Relaxed structures from a DFT study of C on Ge's site at the 90° Shockley partial in Ge (Fd-3m)

They can include metastable forms and reference structures, such as a clean host or a free molecule. Learned potentials proposed many of the starting structures, and made any amorphous part.

The defect in the dipole's cell (CGe575), relaxed in r2SCAN:
576
Lattice="19.6782 -19.7375 0.0104 21.9969 19.7375 -0.0297 0 0 16.0607" pbc="T T T"
Ge 20.504 -16.855 0.013
Ge 22.785 -16.016 0.013
Ge 15.73 -13.576 0.01
Ge 22.695 -13.559 0.009
Ge 18.049 -12.742 0.013
Ge 24.974 -12.691 0.007
Ge 11.008 -10.299 0.016
Ge 18.019 -10.273 0.01
Ge 24.949 -10.25 0.002
Ge 20.342 -9.451 0.008
Ge 20.374 -6.987 0.009
Ge 27.265 -6.996 -0.004
Ge 15.733 -6.157 0.003
Ge 22.7 -6.163 0.005
Ge 29.569 -6.197 0.014
Ge 8.611 -6.145 0.009
Ge 15.838 -3.687 0.004
Ge 22.812 -3.702 0.008
Ge 3.818 -2.876 0.02
Ge 18.212 -2.875 0.003
Ge 25.146 -2.879 -0.002
Ge 18.525 -0.421 0.01
Ge 1.122 0.415 0.028
Ge 20.861 0.42 -0.01
Ge 35.52 2.784 -0.018
Ge 7.674 2.923 -0.005
Ge 21.153 2.872 0.002
Ge 14.358 3.026 0.017
Ge 30.619 3.583 0.043
Ge 23.501 3.702 0
Ge 37.818 3.691 -0.011
Ge 16.659 3.776 0.004
Ge 30.649 6.086 0.017
Ge 16.716 6.215 0.006
Ge 23.609 6.163 -0.001
Ge 32.999 6.931 -0.011
Ge 19.025 7.011 -0.001
Ge 25.951 6.972 0.001
Ge 25.981 9.442 -0.002
Ge 12.158 9.473 -0.016
Ge 19.044 9.458 0.001
Ge 14.433 10.326 -0.01
Ge 21.348 10.282 -0.007
Ge 28.315 10.257 0.009
Ge 21.309 12.739 -0.01
Ge 28.288 12.737 -0.005
Ge 14.401 12.782 0.016
Ge 16.715 13.506 -0.008
Ge 23.614 13.564 -0.012
Ge 23.509 16.025 -0.015
Ge 3.49 -0.411 0.079
Ge 7.95 0.453 0.071
Ge 13.927 0.647 0.275
Ge 32.506 -0.733 0.603
Ge 11.606 0.655 1.304
Ge 34.794 -0.652 1.709
Ge 11.043 3.008 1.84
Ge 12.198 -6.083 1.944
Ge 12.234 -3.576 1.876
Ge 24.346 0.406 1.938
Ge 8.715 7.07 1.938
Ge 17.042 -16.859 2.017
Ge 19.336 -16.017 2.021
Ge 19.234 -13.559 2.017
Ge 26.124 -13.525 1.999
Ge 14.504 -12.801 2.016
Ge 21.537 -12.731 2.014
Ge 14.502 -10.302 2.01
Ge 21.505 -10.273 2.011
Ge 28.376 -10.247 1.984
Ge 16.841 -9.464 2.02
Ge 30.688 -9.491 2.002
Ge 9.839 -9.44 2.026
Ge 23.81 -9.437 2.012
Ge 30.684 -7.074 2.005
Ge 16.876 -6.983 2.023
Ge 23.839 -6.985 2.011
Ge 9.843 -6.928 2.013
Ge 19.222 -6.167 2.019
Ge 26.151 -6.168 2.003
Ge 5.025 -3.689 2.033
Ge 19.334 -3.698 2.024
Ge 26.289 -3.717 1.984
Ge 35.223 -3.036 2.015
Ge 21.685 -2.873 2.012
Ge 28.623 -2.919 2.006
Ge 7.349 -2.826 2.043
Ge 14.682 -2.813 1.989
Ge 28.817 -0.458 1.95
Ge 21.973 -0.418 1.991
Ge 17.494 0.43 2.041
Ge 39.353 0.413 1.977
Ge 4.263 2.887 2.014
Ge 17.718 2.889 2.016
Ge 24.659 2.859 1.995
Ge 34.179 3.511 1.985
Ge 27.055 3.64 1.988
Ge 20.042 3.708 2.011
Ge 6.508 3.77 1.98
Ge 13.272 3.908 1.996
Ge 34.162 6.038 1.986
Ge 27.128 6.123 1.996
Ge 20.144 6.165 2.007
Ge 13.296 6.315 2.008
Ge 29.491 6.917 2.039
Ge 22.465 6.994 2.006
Ge 15.597 7.071 2.001
Ge 29.507 9.423 2.016
Ge 15.591 9.509 2.002
Ge 22.497 9.457 2.004
Ge 17.898 10.284 2.007
Ge 24.819 10.279 2.003
Ge 17.862 12.723 2.009
Ge 24.79 12.746 2
Ge 20.144 13.558 1.997
Ge 27.112 13.578 2.002
Ge 20 16.007 1.966
Ge 22.291 16.844 1.977
Ge 22.004 19.309 1.995
Ge 32.972 -6.283 2.106
Ge 32.958 -3.87 2.068
Ge 15.18 -0.381 2.086
Ge 4.665 0.435 2.087
Ge 31.73 2.713 2.09
Ge 7.081 -0.354 2.195
Ge 31.128 0.285 2.365
Ge 11.74 -0.353 3.608
Ge 35.752 0.342 3.816
Ge 11.127 -2.763 3.91
Ge 38.166 -0.443 3.931
Ge 27.677 0.372 3.933
Ge 9.886 3.856 3.862
Ge 9.871 6.28 3.922
Ge 20.509 -16.853 4.029
Ge 22.788 -16.01 4.031
Ge 15.727 -13.588 4.019
Ge 22.689 -13.559 4.023
Ge 18.047 -12.752 4.022
Ge 24.976 -12.728 4.017
Ge 11.007 -10.313 4.026
Ge 18.023 -10.284 4.021
Ge 24.939 -10.284 4.016
Ge 20.346 -9.458 4.019
Ge 27.231 -9.466 3.999
Ge 13.335 -9.433 4.008
Ge 20.381 -6.995 4.019
Ge 27.236 -7.04 4.01
Ge 13.352 -6.925 3.986
Ge 29.546 -6.312 4.012
Ge 22.703 -6.165 4.017
Ge 8.68 -6.058 4.031
Ge 15.715 -6.129 4.028
Ge 29.583 -3.908 4.021
Ge 22.831 -3.708 4.006
Ge 15.795 -3.646 4.037
Ge 8.663 -3.535 4.025
Ge 3.78 -2.889 4.024
Ge 18.193 -2.858 4.035
Ge 25.164 -2.888 3.994
Ge 3.468 -0.424 4.033
Ge 25.363 -0.43 3.981
Ge 1.14 0.422 4.005
Ge 20.881 0.418 4.036
Ge 28.169 2.802 4.031
Ge 35.486 2.814 3.974
Ge 14.292 2.916 3.981
Ge 21.166 2.873 4.016
Ge 7.62 3.017 4.014
Ge 16.601 3.73 4.013
Ge 23.517 3.697 4.005
Ge 37.807 3.679 3.986
Ge 16.689 6.189 4.011
Ge 23.621 6.165 4.008
Ge 33 6.91 4.006
Ge 19.005 6.987 4.011
Ge 25.968 6.975 4.003
Ge 12.157 7.076 4.015
Ge 19.031 9.437 4.01
Ge 12.149 9.494 4.022
Ge 25.999 9.457 4.005
Ge 14.461 10.251 4.042
Ge 21.333 10.273 4.01
Ge 28.34 10.289 4.016
Ge 21.299 12.731 4.006
Ge 28.334 12.788 4.007
Ge 16.717 13.518 4.028
Ge 23.601 13.553 4.004
Ge 23.477 16.01 3.989
Ge 18.889 16.844 3.997
Ge 36.328 -3.781 4.052
Ge 31.812 -3.019 4.141
Ge 18.505 -0.402 4.089
Ge 14.035 0.452 4.064
Ge 30.62 3.537 4.131
Ge 30.651 6.052 4.07
Ge 14.446 12.669 4.081
Ge 8.046 0.628 4.301
Ge 31.251 -0.671 4.695
Ge 10.357 0.642 5.343
Ge 28.936 -0.649 5.742
Ge 34.896 -0.459 5.948
Ge 39.345 0.407 5.937
Ge 10.92 2.984 5.871
Ge 17.015 -16.867 6.031
Ge 19.318 -16.03 6.035
Ge 19.223 -13.569 6.034
Ge 26.121 -13.511 6.039
Ge 14.553 -12.747 6.027
Ge 21.528 -12.742 6.033
Ge 14.528 -10.266 6.014
Ge 21.493 -10.284 6.031
Ge 28.384 -10.258 6.002
Ge 9.838 -9.453 6.036
Ge 23.797 -9.457 6.023
Ge 30.682 -9.46 6.039
Ge 16.862 -9.447 6.026
Ge 16.894 -6.976 6.023
Ge 23.822 -7.008 6.026
Ge 30.678 -7.041 6.047
Ge 9.842 -6.943 6.034
Ge 19.238 -6.164 6.026
Ge 26.129 -6.204 6.019
Ge 12.191 -6.092 6.01
Ge 26.201 -3.768 6.022
Ge 4.995 -3.711 6.028
Ge 19.364 -3.701 6.025
Ge 12.22 -3.587 5.985
Ge 28.505 -3.025 6.008
Ge 21.723 -2.874 6.024
Ge 35.167 -2.925 6.033
Ge 7.302 -2.824 6.019
Ge 21.999 -0.421 6.036
Ge 24.336 0.416 6.016
Ge 4.267 2.898 6.028
Ge 17.699 2.893 6.029
Ge 24.642 2.87 6.022
Ge 13.23 3.748 5.998
Ge 20.036 3.702 6.02
Ge 27.016 3.676 6.02
Ge 34.313 3.653 6.022
Ge 6.517 3.792 6.043
Ge 27.114 6.146 6.021
Ge 34.231 6.131 6.012
Ge 13.264 6.193 6.007
Ge 20.138 6.163 6.021
Ge 8.73 7.047 5.957
Ge 15.57 6.998 6.03
Ge 22.464 6.986 6.016
Ge 15.59 9.436 6.047
Ge 22.492 9.449 6.016
Ge 29.501 9.433 6.028
Ge 17.893 10.246 6.022
Ge 24.816 10.265 6.014
Ge 17.867 12.686 6.019
Ge 24.782 12.734 6.01
Ge 20.144 13.555 6.015
Ge 27.101 13.56 6.011
Ge 20.049 16.012 6.011
Ge 22.328 16.85 6.008
Ge 22.032 19.317 5.979
Ge 32.976 -6.265 6.091
Ge 32.953 -3.847 6.145
Ge 14.634 -2.81 6.068
Ge 6.797 -0.384 6.129
Ge 4.492 0.43 6.067
Ge 17.322 0.443 6.097
Ge 31.991 2.781 6.136
Ge 29.474 6.937 6.05
Ge 14.896 -0.34 6.204
Ge 32.615 0.369 6.422
Ge 10.227 -0.387 7.622
Ge 10.847 -2.802 7.915
Ge 27.972 0.333 7.855
Ge 36.043 0.378 7.919
Ge 9.888 3.844 7.912
Ge 20.5 -16.857 8.046
Ge 22.782 -16.018 8.044
Ge 15.736 -13.567 8.042
Ge 22.694 -13.559 8.04
Ge 18.054 -12.737 8.044
Ge 24.973 -12.692 8.038
Ge 11.009 -10.305 8.046
Ge 18.024 -10.269 8.04
Ge 24.948 -10.25 8.035
Ge 13.345 -9.458 8.024
Ge 20.347 -9.447 8.039
Ge 27.25 -9.432 8.01
Ge 13.378 -6.967 8
Ge 20.38 -6.984 8.039
Ge 27.274 -6.993 8.028
Ge 15.733 -6.158 8.032
Ge 22.707 -6.161 8.036
Ge 8.61 -6.146 8.038
Ge 36.317 -3.802 8.013
Ge 8.521 -3.668 8.026
Ge 15.84 -3.686 8.031
Ge 22.836 -3.7 8.045
Ge 18.216 -2.873 8.029
Ge 25.181 -2.88 8.044
Ge 18.526 -0.418 8.039
Ge 25.542 -0.435 7.963
Ge 38.343 -0.438 7.983
Ge 20.865 0.419 8.02
Ge 28.216 2.802 7.989
Ge 35.525 2.813 8.034
Ge 7.671 2.919 8.025
Ge 21.154 2.872 8.031
Ge 14.356 3.028 8.048
Ge 23.503 3.7 8.028
Ge 37.826 3.703 8.026
Ge 16.656 3.783 8.04
Ge 16.712 6.224 8.048
Ge 23.609 6.162 8.028
Ge 9.864 6.266 7.967
Ge 33.001 6.923 8.021
Ge 12.162 7.042 8.01
Ge 19.024 7.01 8.032
Ge 25.952 6.969 8.029
Ge 25.98 9.44 8.026
Ge 12.157 9.462 8.019
Ge 19.041 9.457 8.035
Ge 21.345 10.285 8.026
Ge 28.315 10.253 8.035
Ge 21.307 12.742 8.025
Ge 28.287 12.734 8.023
Ge 16.718 13.504 8.015
Ge 23.612 13.564 8.021
Ge 23.496 16.024 8.029
Ge 18.885 16.832 8.018
Ge 29.581 -6.193 8.053
Ge 29.625 -3.748 8.064
Ge 3.808 -2.879 8.057
Ge 3.485 -0.414 8.113
Ge 1.118 0.413 8.063
Ge 7.947 0.45 8.101
Ge 30.631 3.554 8.082
Ge 30.657 6.065 8.05
Ge 14.454 10.263 8.057
Ge 14.429 12.693 8.09
Ge 31.933 -3.001 8.233
Ge 13.926 0.649 8.306
Ge 32.493 -0.658 8.706
Ge 11.605 0.654 9.336
Ge 34.8 -0.643 9.743
Ge 12.234 -3.576 9.904
Ge 11.043 3.008 9.873
Ge 19.235 -13.558 10.049
Ge 26.125 -13.524 10.03
Ge 14.504 -12.801 10.049
Ge 21.538 -12.73 10.046
Ge 14.502 -10.301 10.041
Ge 21.506 -10.271 10.043
Ge 28.379 -10.244 10.014
Ge 16.841 -9.464 10.05
Ge 30.691 -9.487 10.034
Ge 23.811 -9.435 10.045
Ge 30.689 -7.069 10.047
Ge 23.841 -6.983 10.043
Ge 9.843 -6.928 10.041
Ge 19.222 -6.167 10.047
Ge 26.154 -6.165 10.038
Ge 12.198 -6.083 9.973
Ge 19.334 -3.698 10.05
Ge 35.221 -3.031 10.044
Ge 21.686 -2.873 10.039
Ge 14.682 -2.813 10.016
Ge 28.833 -0.456 10.001
Ge 21.977 -0.418 10.021
Ge 24.354 0.405 9.969
Ge 39.356 0.414 10.021
Ge 4.264 2.888 10.044
Ge 17.718 2.889 10.047
Ge 24.66 2.859 10.024
Ge 34.175 3.511 10.038
Ge 27.056 3.639 10.02
Ge 20.042 3.708 10.041
Ge 6.508 3.771 10.01
Ge 13.271 3.908 10.03
Ge 34.161 6.039 10.025
Ge 27.129 6.123 10.026
Ge 20.144 6.165 10.038
Ge 13.297 6.314 10.045
Ge 22.465 6.994 10.035
Ge 8.716 7.072 9.969
Ge 29.507 9.422 10.042
Ge 22.497 9.457 10.035
Ge 17.898 10.285 10.043
Ge 24.819 10.278 10.032
Ge 17.86 12.725 10.039
Ge 24.79 12.746 10.031
Ge 20.143 13.559 10.035
Ge 27.112 13.577 10.032
Ge 22.289 16.844 10.039
Ge 22.005 19.309 10.036
Ge 17.042 -16.858 10.054
Ge 19.337 -16.016 10.055
Ge 9.839 -9.44 10.054
Ge 16.876 -6.982 10.052
Ge 32.977 -6.274 10.14
Ge 5.025 -3.69 10.065
Ge 26.293 -3.714 10.064
Ge 28.628 -2.916 10.115
Ge 7.349 -2.827 10.073
Ge 15.18 -0.381 10.115
Ge 4.665 0.436 10.117
Ge 17.494 0.43 10.069
Ge 29.491 6.917 10.065
Ge 15.598 7.071 10.059
Ge 15.593 9.508 10.083
Ge 19.997 16.007 10.052
Ge 7.081 -0.354 10.227
Ge 31.723 2.715 10.164
Ge 32.964 -3.859 10.29
Ge 31.132 0.286 10.485
Ge 11.742 -0.354 11.639
Ge 11.13 -2.763 11.94
Ge 35.731 0.313 11.871
Ge 9.888 3.863 11.894
Ge 24.98 -12.725 12.048
Ge 24.943 -10.282 12.048
Ge 20.342 -9.46 12.05
Ge 27.236 -9.462 12.031
Ge 13.335 -9.43 12.039
Ge 20.377 -6.997 12.049
Ge 27.233 -7.038 12.043
Ge 13.352 -6.924 12.016
Ge 22.698 -6.166 12.047
Ge 22.809 -3.708 12.042
Ge 25.133 -2.885 12.039
Ge 25.364 -0.428 12.019
Ge 38.153 -0.441 11.97
Ge 1.146 0.425 12.04
Ge 27.683 0.373 11.975
Ge 35.48 2.796 12.022
Ge 14.293 2.914 12.012
Ge 21.166 2.873 12.045
Ge 7.623 3.022 12.045
Ge 16.604 3.722 12.049
Ge 23.516 3.698 12.033
Ge 37.801 3.673 12.021
Ge 23.621 6.166 12.036
Ge 9.875 6.289 11.954
Ge 32.999 6.92 12.039
Ge 19.007 6.987 12.044
Ge 25.967 6.977 12.031
Ge 12.161 7.087 12.049
Ge 19.033 9.438 12.044
Ge 26.001 9.458 12.034
Ge 21.337 10.271 12.043
Ge 28.34 10.291 12.042
Ge 21.299 12.728 12.04
Ge 28.336 12.789 12.035
Ge 23.602 13.553 12.037
Ge 23.489 16.011 12.031
Ge 20.514 -16.85 12.061
Ge 22.792 -16.007 12.062
Ge 15.723 -13.593 12.051
Ge 22.692 -13.557 12.055
Ge 18.044 -12.755 12.053
Ge 11.007 -10.306 12.057
Ge 18.02 -10.286 12.051
Ge 29.542 -6.309 12.05
Ge 8.681 -6.057 12.06
Ge 15.715 -6.129 12.057
Ge 29.663 -3.914 12.118
Ge 36.231 -3.781 12.129
Ge 15.792 -3.646 12.065
Ge 8.667 -3.534 12.053
Ge 3.789 -2.887 12.062
Ge 18.189 -2.859 12.06
Ge 3.473 -0.421 12.067
Ge 18.504 -0.405 12.116
Ge 20.879 0.418 12.063
Ge 14.036 0.45 12.094
Ge 28.165 2.808 12.069
Ge 30.644 6.077 12.106
Ge 16.694 6.178 12.052
Ge 12.154 9.507 12.056
Ge 14.444 10.316 12.109
Ge 16.71 13.525 12.052
Ge 18.819 16.843 12.071
Ge 30.605 3.573 12.172
Ge 14.416 12.762 12.164
Ge 8.049 0.632 12.33
Ge 31.956 -3.126 12.505
Ge 31.273 -0.733 12.814
Ge 10.359 0.644 13.372
Ge 28.926 -0.671 13.785
Ge 10.922 2.986 13.901
Ge 14.528 -10.264 14.044
Ge 28.417 -10.213 14.032
Ge 26.117 -6.211 14.05
Ge 12.192 -6.091 14.04
Ge 12.221 -3.586 14.015
Ge 28.475 -3.043 14.038
Ge 7.312 -2.822 14.05
Ge 34.807 -0.53 13.971
Ge 24.325 0.422 14.044
Ge 39.345 0.408 13.965
Ge 13.232 3.749 14.029
Ge 20.038 3.7 14.05
Ge 34.231 6.142 14.043
Ge 13.266 6.195 14.037
Ge 22.467 6.984 14.046
Ge 8.749 7.081 13.988
Ge 22.497 9.447 14.046
Ge 24.819 10.264 14.044
Ge 17.858 12.695 14.048
Ge 24.786 12.732 14.04
Ge 20.139 13.554 14.045
Ge 27.104 13.56 14.041
Ge 20.039 16.011 14.04
Ge 22.322 16.853 14.038
Ge 22.032 19.32 14.008
Ge 17.018 -16.867 14.06
Ge 19.32 -16.029 14.065
Ge 19.222 -13.57 14.064
Ge 26.137 -13.491 14.069
Ge 14.553 -12.743 14.057
Ge 21.526 -12.743 14.063
Ge 21.49 -10.286 14.061
Ge 23.794 -9.46 14.053
Ge 9.837 -9.447 14.067
Ge 16.861 -9.447 14.056
Ge 30.726 -9.392 14.069
Ge 16.892 -6.976 14.053
Ge 23.813 -7.013 14.056
Ge 9.843 -6.939 14.064
Ge 30.733 -6.948 14.077
Ge 19.235 -6.164 14.056
Ge 32.971 -5.907 14.134
Ge 26.175 -3.778 14.052
Ge 5.008 -3.711 14.058
Ge 19.349 -3.702 14.055
Ge 34.838 -3.055 14.081
Ge 21.699 -2.873 14.054
Ge 14.636 -2.812 14.098
Ge 21.99 -0.42 14.064
Ge 4.501 0.438 14.098
Ge 17.323 0.436 14.126
Ge 4.276 2.909 14.058
Ge 17.704 2.882 14.059
Ge 24.636 2.875 14.052
Ge 27.009 3.684 14.052
Ge 34.31 3.666 14.053
Ge 6.528 3.807 14.073
Ge 20.142 6.162 14.051
Ge 27.111 6.153 14.051
Ge 15.569 7.006 14.06
Ge 29.466 6.957 14.082
Ge 15.586 9.449 14.078
Ge 29.498 9.447 14.059
Ge 17.892 10.254 14.052
C 32.955 -3.842 14.175
Ge 6.803 -0.382 14.159
Ge 14.897 -0.342 14.234
Ge 31.98 2.826 14.164
Ge 32.594 0.429 14.469
Ge 10.229 -0.386 15.651
Ge 32.062 -3.12 15.932
Ge 10.85 -2.801 15.947
Ge 27.952 0.335 15.877
Ge 36.017 0.332 15.915
Ge 9.89 3.85 15.941
Ge 27.251 -9.432 16.039
Ge 13.378 -6.966 16.032
Ge 29.685 -3.762 16.03
Ge 36.232 -3.809 16.006
Ge 25.525 -0.434 15.988
Ge 38.329 -0.44 16.001
Ge 28.21 2.805 16.015
Ge 9.867 6.274 15.995
Ge 12.164 7.05 16.036
Ge 18.822 16.832 16.006
Ge 13.345 -9.455 16.055
Ge 8.525 -3.667 16.059
